Relaxed structures: In0.25Al0.25Ga0.5As0.75P0.25/GaAs0.8125P0.1875 on GaAs(001)

Each layer is strained to the substrate's lattice, and an alloy is one quasirandom cell.

Bulk In0.25Al0.25Ga0.5As0.75P0.25, strained in its (001) plane (4 Al, 12 As, 8 Ga, 4 In and 4 P atoms), relaxed in r2SCAN+rVV10:
32
Lattice="7.9917 0 0 0 7.9917 0 0 0 11.5283" pbc="T T T"
In 0.035 0.049 0.716
Ga 3.966 0.065 0.733
Al 7.985 3.946 0.68
Al 4.001 3.952 0.698
As 1.989 3.888 2.088
As 6.003 3.874 2.11
P 2.091 0.108 2.174
As 5.911 0.102 2.199
Al 1.971 1.972 3.621
In 2.013 6.017 3.587
Ga 6.023 2.007 3.686
In 5.983 5.966 3.656
P 0.012 1.993 5.033
As 3.987 2.007 5.052
As 0.028 5.996 5.238
As 3.97 5.99 5.258
Ga 0.028 0.095 6.506
Ga 3.969 0.06 6.548
Al 0.035 3.9 6.497
Ga 3.959 3.94 6.543
P 1.997 3.876 7.836
As 6 0.023 7.935
P 1.991 0.113 7.853
As 5.988 3.977 7.915
Ga 2.015 2.004 9.258
Ga 5.973 2.005 9.35
In 2.011 5.983 9.256
Ga 5.977 5.991 9.348
As 3.969 1.999 10.749
As 0.024 2.084 10.659
As 7.921 5.909 10.792
As 4.059 6.011 10.882

A superlattice of the two layers (7 Al, 38 As, 34 Ga, 7 In and 10 P atoms), relaxed in r2SCAN:
96
Lattice="7.9917 0 0 0 7.9917 0 0 0 34.0116" pbc="T T T"
In 0.039 0.034 0.724
Ga 3.956 0.012 0.732
Al 3.994 4.01 0.696
Al 7.99 3.966 0.689
As 1.991 3.891 2.09
As 5.999 3.902 2.098
P 2.091 0.101 2.177
As 5.906 0.078 2.188
Al 1.976 1.971 3.609
Ga 6.016 2.007 3.649
In 2.009 6.014 3.586
In 5.987 5.964 3.668
P 0.006 1.994 5.001
As 3.991 2.009 5.031
As 0.031 5.997 5.236
As 3.967 5.99 5.249
Ga 0.026 0.102 6.482
Ga 3.969 0.062 6.526
Al 0.032 3.897 6.473
Ga 3.959 3.939 6.524
P 1.99 0.114 7.822
P 1.993 3.875 7.806
As 6 0.023 7.91
As 5.988 3.975 7.89
Ga 2.012 2.004 9.22
In 2.01 5.982 9.224
Ga 5.975 2.004 9.32
Ga 5.979 5.99 9.318
As 0.027 2.081 10.621
As 3.965 1.998 10.703
As 7.922 5.909 10.76
As 4.058 6.011 10.847
In 0.037 0.051 12.207
Ga 3.961 0.071 12.216
Al 3.999 3.945 12.177
Al 7.989 3.942 12.163
As 1.991 3.881 13.567
As 6.002 3.852 13.577
P 2.093 0.11 13.662
As 5.907 0.113 13.676
Al 1.972 1.974 15.106
In 2.027 6.009 15.058
In 5.974 5.954 15.089
Ga 6.028 2.006 15.178
P 0.019 1.989 16.518
As 3.982 2.013 16.538
As 0.014 5.995 16.66
As 3.99 5.979 16.716
Ga 0.014 3.926 17.95
Ga 3.999 0.046 17.999
Ga 0.002 0.065 17.957
Ga 3.988 3.949 18.026
As 1.992 0.023 19.39
As 6.005 0.024 19.387
As 1.984 3.97 19.405
As 6.012 3.971 19.384
Ga 1.991 1.993 20.817
Ga 6.004 1.999 20.807
Ga 2.026 5.996 20.789
Ga 5.971 5.993 20.782
P 4 5.993 22.136
As -0.001 1.997 22.222
As 4 1.998 22.188
As 0.001 5.995 22.184
Ga 3.998 4.051 23.524
Ga 3.999 7.936 23.522
Ga 0.001 4.005 23.607
Ga 0 7.982 23.605
As 2.026 4.008 24.972
As 5.967 4.008 24.973
As 2.025 7.981 24.968
As 5.969 7.981 24.969
Ga 2.054 1.997 26.372
Ga 5.939 1.996 26.371
Ga 2.047 5.997 26.384
Ga 5.945 5.997 26.384
P 3.997 1.993 27.732
As 7.991 1.999 27.747
P 3.997 6.002 27.726
As 7.991 5.995 27.736
Ga 3.999 4.003 29.022
Ga 0 7.978 29.149
Ga 3.995 7.987 29.053
Ga 7.987 4.012 29.15
As 2.048 4.019 30.478
As 5.941 4.019 30.495
As 2.029 7.972 30.509
As 5.961 7.972 30.509
Ga 2.035 2.012 31.852
Ga 5.952 2.002 31.863
Ga 2.078 5.982 31.945
Ga 5.906 5.993 31.957
As 0.002 2.087 33.179
As 3.988 2.001 33.308
As 0.002 5.911 33.254
P 3.986 6.011 33.392
